Relaxed surfaces of Lu4Zr3O12 (P-1)

Miller indices refer to the conventional cell with roughly a = 6.2 Å, b = 6.3 Å, c = 6.4 Å, alpha = 99.6°, beta = 99.1°, gamma = 99.5°. A slab's termination, or an adsorbate's site, needn't be the most stable one. Unless it was free, the lattice is the bulk crystal's, which may come from another functional.

A (111) slab (16 Lu, 48 O and 12 Zr atoms), relaxed in r2SCAN+rVV10:
76
Lattice="9.5714 0 0 4.7063 8.4177 0 0 0 26.6095" pbc="T T F"
O 2.864 3.546 7.948
O 6.084 4.373 7.9
O 5.531 1.107 8.016
O 13.022 6.99 8.207
O 6.6 8.293 8.231
O 8.715 1.829 8.331
Zr 7.351 0.355 8.657
Lu 1.431 1.948 8.712
Zr 4.759 3.011 8.673
Lu 5.571 6.412 8.687
Lu 7.965 3.875 9.042
Lu 8.643 8.044 9.03
Zr 11.837 5.328 9.087
O 10.215 4.032 9.326
O 10.655 7.149 9.274
O 7.638 6.022 9.441
O 3.556 1.627 9.786
O 4.121 4.79 9.832
O 6.374 2.798 10.066
O 7.756 0.364 10.645
O 1.115 1.649 10.832
O 5.494 6.909 10.871
O 11.472 5.515 11.167
O 8.273 4.246 11.286
O 8.666 7.646 11.268
Zr 7.315 6.098 11.547
Lu 10.327 3.659 11.644
Lu 10.906 7.578 11.641
Zr 9.537 0.225 11.826
Lu 3.255 1.253 11.932
Lu 3.93 5.227 12.002
Zr 6.873 2.725 12.063
O 5.514 1.212 12.325
O 2.842 3.316 12.41
O 5.954 4.588 12.366
O 8.739 1.962 12.757
O 13.09 7.259 12.808
O 1.636 0.051 13.012
O 7.81 6.066 13.597
O 10.634 7.276 13.801
O 10.278 4.154 13.853
O 3.491 1.529 14.244
O 6.603 2.8 14.2
O 3.932 4.905 14.285
Zr 2.573 3.392 14.547
Lu 5.515 0.89 14.607
Lu 6.191 4.863 14.678
Zr 9.48 5.892 14.784
Lu 8.69 2.457 14.966
Lu 12.817 6.956 14.969
Zr 2.13 0.019 15.062
O 1.172 1.871 15.324
O 5.486 6.888 15.342
O 7.545 0.602 15.442
O 8.657 7.626 15.738
O 8.331 4.467 15.777
O 11.261 5.753 15.965
O 3.071 3.319 16.543
O 5.324 1.327 16.778
O 5.889 4.49 16.823
O 1.807 0.095 17.169
O 8.802 2.084 17.284
O 13.068 7.386 17.336
Zr 7.18 0.788 17.523
Lu 1.481 2.241 17.568
Lu 5.509 6.49 17.579
Zr 4.686 3.105 17.937
Lu 8.015 4.168 17.897
Lu 8.581 8.122 17.922
Zr 11.666 5.762 17.953
O 10.301 4.288 18.278
O 7.552 6.242 18.378
O 10.701 7.545 18.403
O 3.915 5.01 18.594
O 3.362 1.743 18.709
O 6.582 2.571 18.661

A (01-2) slab (16 Lu, 48 O and 12 Zr atoms), relaxed in r2SCAN+rVV10:
76
Lattice="6.2607 0 0 3.0625 12.7453 0 0 0 26.2596" pbc="T T F"
O 4.004 7.408 7.693
O 7.101 5.501 7.81
O 4.326 3.529 7.915
O 7.355 8.95 7.999
O 4.328 0.263 8.072
O 0.712 2.002 8.185
Lu 3.113 5.46 8.344
Lu 2.94 1.921 8.542
Zr 6.193 3.952 8.701
Lu 6.022 7.354 8.679
Lu 6.552 10.88 8.746
Zr 6.196 0.152 8.791
Zr 2.958 8.774 8.815
O 8.761 10.913 9.047
O 5.013 12.471 9.129
O 4.917 9.34 9.283
O 2.118 3.908 9.527
O 5.004 5.551 9.546
O 2.365 7.012 9.696
O 3.256 1.816 10.624
O 6.016 0.261 10.786
O 6.158 3.454 10.785
O 6.51 10.832 10.914
O 6.315 7.608 10.996
O 2.706 9.271 11.159
Lu 2.207 0.017 11.337
Zr 1.999 3.475 11.49
Lu 4.946 9.202 11.504
Lu 5.377 5.462 11.671
Zr 1.975 7.306 11.686
Zr 8.343 11.243 11.746
Lu 5.065 1.971 11.902
O 1.332 5.39 12.03
O 3.988 7.093 12.209
O 3.847 3.862 12.303
O 1.308 1.733 12.48
O 4.133 11.272 12.478
O 4.053 0.057 12.584
O 5.24 9.197 13.675
O 7.984 7.521 13.779
O 8.222 10.728 13.782
O 5.445 5.392 13.956
O 5.305 2.161 14.051
O 1.7 3.864 14.229
Lu 4.227 7.283 14.358
Zr 4.012 10.756 14.513
Zr 1.057 1.948 14.573
Lu 3.915 3.792 14.588
Lu 4.346 0.052 14.756
Zr 7.293 5.779 14.769
Lu 7.085 9.237 14.923
O 3.388 12.729 15.101
O 2.977 1.646 15.264
O 5.845 11.168 15.346
O 3.134 5.8 15.475
O 3.276 8.993 15.474
O 6.037 7.438 15.636
O 0.666 2.242 16.563
O 4.289 3.703 16.713
O 7.175 5.346 16.733
O 7.438 12.659 16.977
O 7.342 9.528 17.13
O 3.594 11.087 17.213
Zr 6.334 0.48 17.445
Zr 3.096 9.102 17.469
Lu 5.803 11.119 17.514
Lu 3.271 1.9 17.581
Zr 3.099 5.302 17.559
Lu 6.352 7.333 17.718
Lu 6.18 3.794 17.915
O 2.32 7.252 18.074
O 4.965 8.991 18.187
O 1.937 0.304 18.261
O 4.966 5.725 18.344
O 2.192 3.753 18.45
O 5.288 1.846 18.567

A (1-20) slab (16 Lu, 48 O and 12 Zr atoms), relaxed in r2SCAN+rVV10:
76
Lattice="6.4253 0 0 3.0185 12.7026 0 0 0 26.0052" pbc="T T F"
O 4.203 7.09 7.599
O 4.248 3.598 7.806
O 7.33 5.739 7.878
O 0.778 1.867 7.999
O 7.33 8.762 7.982
O 4.389 0.274 8.051
Zr 3.237 5.34 8.398
Lu 2.958 1.919 8.472
Lu 6.403 3.887 8.593
Zr 6.053 7.274 8.556
Zr 6.293 0.142 8.695
Lu 2.953 8.705 8.73
Lu 6.6 10.773 8.688
O 8.821 10.865 8.924
O 5.009 9.199 9.137
O 4.983 12.381 9.259
O 2.142 3.877 9.398
O 5.07 5.484 9.473
O 2.661 6.782 9.753
O 6.033 0.397 10.633
O 3.365 1.717 10.561
O 6.463 7.515 10.736
O 6.267 3.317 10.767
O 6.527 10.768 10.818
O 2.781 9.138 11.001
Zr 5.382 12.616 11.293
Lu 5.009 9.133 11.354
Lu 1.981 3.416 11.537
Lu 5.499 5.385 11.588
Zr 1.976 7.279 11.568
Lu 8.521 11.136 11.575
Zr 5.09 1.956 11.743
O 7.668 5.428 12.065
O 4.041 3.752 12.161
O 4.069 7.018 12.242
O 4.234 11.191 12.255
O 1.42 1.422 12.404
O 4.089 0.093 12.482
O 5.449 9.018 13.523
O 8.119 7.688 13.601
O 5.469 2.093 13.764
O 5.498 5.358 13.844
O 8.323 10.622 13.75
O 1.87 3.682 13.94
Zr 4.448 7.155 14.262
Zr 1.136 1.832 14.437
Lu 4.039 3.726 14.417
Lu 4.036 10.677 14.43
Lu 7.557 5.694 14.468
Zr 7.175 9.197 14.713
Lu 7.548 12.68 14.651
O 3.35 12.675 15.004
O 3.271 5.793 15.238
O 6.03 11.046 15.187
O 3.075 1.595 15.269
O 6.174 7.394 15.444
O 3.505 8.713 15.372
O 6.877 2.329 16.252
O 4.468 3.626 16.532
O 7.396 5.233 16.607
O 7.573 9.432 16.746
O 7.547 12.614 16.868
O 3.736 10.948 17.081
Lu 0.16 0.405 17.275
Zr 3.245 8.968 17.311
Lu 5.957 11.04 17.317
Zr 3.485 1.836 17.449
Lu 3.135 5.223 17.413
Lu 6.58 7.192 17.533
Zr 6.301 3.77 17.607
O 2.208 0.349 18.023
O 2.335 7.244 18.006
O 5.149 8.837 17.954
O 2.208 3.371 18.128
O 5.29 5.513 18.199
O 5.335 2.021 18.406

A (20-1) slab (16 Lu, 48 O and 12 Zr atoms), relaxed in r2SCAN+rVV10:
76
Lattice="6.2852 0 0 3.0723 12.9985 0 0 0 26.1528" pbc="T T F"
O 0.14 0.039 7.735
O 3.188 1.812 7.74
O 6.187 11.009 7.873
O 6.384 3.559 8.006
O 5.942 8.135 8.121
O 3.123 9.277 8.171
Lu 7.329 12.969 8.319
Lu 1.204 1.729 8.634
Zr 7.367 9.563 8.611
Zr 4.171 7.525 8.735
Lu 4.1 11.348 8.65
Lu 4.346 3.29 8.768
Zr 7.107 5.208 8.942
O 2.151 6.792 9.041
O 5.032 5.596 9.123
O 2.355 3.903 9.391
O 8.233 11.33 9.502
O 5.12 1.482 9.625
O 2.26 0.028 9.666
O 7.148 9.134 10.577
O 4.274 7.688 10.679
O 4.269 10.873 10.829
O 7.096 5.223 10.972
O 0.987 2.263 11.061
O 4.415 3.663 11.159
Lu 1.974 7.331 11.338
Zr 2.34 3.735 11.53
Zr 5.346 1.761 11.613
Lu 5.086 5.773 11.623
Lu 8.453 10.844 11.587
Zr 5.05 12.737 11.64
Lu 5.281 9.303 11.868
O 3.309 1.348 12.117
O 9.269 12.894 12.074
O 3.027 5.699 12.343
O 6.431 11.277 12.269
O 2.905 8.938 12.489
O 6.365 7.438 12.576
O 2.031 3.556 13.577
O 5.492 2.056 13.663
O 5.369 5.295 13.81
O 5.037 12.716 13.884
O 5.087 9.647 14.036
O 8.485 11.099 14.079
Lu 3.115 1.691 14.285
Lu 3.311 5.222 14.53
Zr 3.05 9.233 14.54
Zr 6.418 11.256 14.513
Lu 6.229 0.151 14.566
Zr 6.056 7.26 14.623
Lu 6.422 3.663 14.815
O 3.982 7.332 14.994
O 7.409 8.731 15.091
O 7.586 5.771 15.18
O 4.127 0.121 15.324
O 4.123 3.307 15.474
O 1.248 1.86 15.576
O 3.276 9.512 16.528
O 6.136 10.966 16.487
O 3.236 12.663 16.651
O 6.041 7.091 16.762
O 3.364 5.398 17.03
O 6.245 4.202 17.111
Zr 7.575 5.786 17.211
Zr 4.225 3.469 17.417
Lu 4.05 7.704 17.384
Zr 1.029 1.431 17.541
Lu 7.192 9.265 17.519
Lu 7.369 12.645 17.502
Lu 4.14 11.023 17.834
O 5.274 1.718 17.982
O 2.455 2.859 18.032
O 2.012 7.435 18.147
O 5.282 12.984 18.28
O 5.209 9.182 18.413
O 8.256 10.955 18.417

A (111) slab (24 Lu, 72 O and 18 Zr atoms), relaxed in r2SCAN+rVV10 with the first 38 atoms held:
114
Lattice="9.5714 0 0 4.7063 8.4177 0 0 0 32.6007" pbc="T T F"
O 7.775 6.092 13.611
O 10.649 7.288 13.825
O 10.258 4.133 13.87
O 6.624 2.816 14.192
O 3.511 1.55 14.277
O 3.916 4.875 14.281
Lu 5.555 0.901 14.645
Zr 2.536 3.382 14.563
Lu 6.184 4.895 14.658
Zr 9.477 5.9 14.803
Lu 12.77 6.906 14.947
Zr 2.14 0.001 15.042
Lu 8.693 2.482 14.96
O 1.165 1.833 15.328
O 5.467 6.926 15.324
O 7.623 0.567 15.413
O 8.696 7.668 15.736
O 8.304 4.513 15.78
O 11.179 5.709 15.994
O 3.005 3.358 16.607
O 5.879 4.554 16.821
O 5.488 1.399 16.865
O 1.854 0.082 17.187
O 8.717 2.141 17.276
O 13.019 7.234 17.273
Zr 7.337 0.648 17.559
Lu 5.491 6.584 17.641
Lu 1.414 2.161 17.654
Zr 4.707 3.167 17.798
Lu 8 4.172 17.942
Zr 11.648 5.685 18.038
Lu 8.629 8.166 17.956
O 10.268 4.192 18.32
O 10.673 7.517 18.323
O 7.56 6.251 18.409
O 3.926 4.934 18.731
O 3.535 1.779 18.776
O 6.409 2.975 18.99
O 6.079 4.376 7.905
O 5.526 1.107 8.021
O 2.858 3.544 7.951
O 13.02 6.993 8.215
O 6.602 8.295 8.23
O 8.709 1.831 8.331
Zr 7.348 0.357 8.664
Lu 1.423 1.947 8.71
Zr 4.754 3.012 8.673
Lu 5.57 6.418 8.688
Lu 7.959 3.88 9.044
Lu 8.644 8.047 9.038
Zr 11.828 5.328 9.092
O 10.207 4.031 9.326
O 10.654 7.15 9.281
O 7.639 6.026 9.442
O 3.559 1.629 9.799
O 4.113 4.788 9.835
O 6.369 2.798 10.069
O 7.751 0.371 10.654
O 1.105 1.643 10.822
O 5.498 6.914 10.868
O 11.459 5.506 11.173
O 8.267 4.255 11.291
O 8.674 7.646 11.276
Lu 10.313 3.644 11.646
Zr 7.312 6.107 11.552
Lu 10.913 7.575 11.655
Zr 9.539 0.222 11.831
Lu 3.274 1.257 11.943
Lu 3.919 5.205 11.997
Zr 6.877 2.723 12.061
O 5.522 1.209 12.353
O 2.814 3.306 12.427
O 5.947 4.589 12.364
O 8.745 1.969 12.747
O 13.09 7.234 12.789
O 1.658 0.068 12.998
O 7.82 0.581 19.603
O 1.093 1.833 19.811
O 5.439 7.098 19.854
O 8.237 4.478 20.237
O 11.37 5.761 20.174
O 8.662 7.858 20.247
Zr 7.307 6.343 20.54
Lu 10.265 3.862 20.603
Lu 10.91 7.81 20.658
Zr 9.51 0.427 20.77
Lu 3.271 1.492 20.946
Zr 6.872 2.96 21.049
Lu 3.871 5.423 20.955
O 5.51 1.421 21.325
O 5.917 4.812 21.309
O 2.725 3.561 21.428
O 8.685 2.153 21.733
O 13.079 7.424 21.779
O 1.726 0.278 21.947
O 7.815 6.269 22.531
O 10.071 4.279 22.766
O 10.625 7.437 22.802
O 6.545 3.04 23.159
O 3.529 1.917 23.32
O 3.977 5.036 23.275
Zr 2.356 3.739 23.509
Lu 5.54 1.02 23.563
Lu 6.225 5.187 23.557
Zr 2.13 0.293 23.936
Lu 8.614 2.649 23.912
Zr 9.43 6.055 23.927
Lu 12.761 7.12 23.89
O 5.475 7.236 24.269
O 7.582 0.772 24.37
O 1.164 2.074 24.386
O 11.325 5.523 24.65
O 8.658 7.96 24.58
O 8.105 4.691 24.696
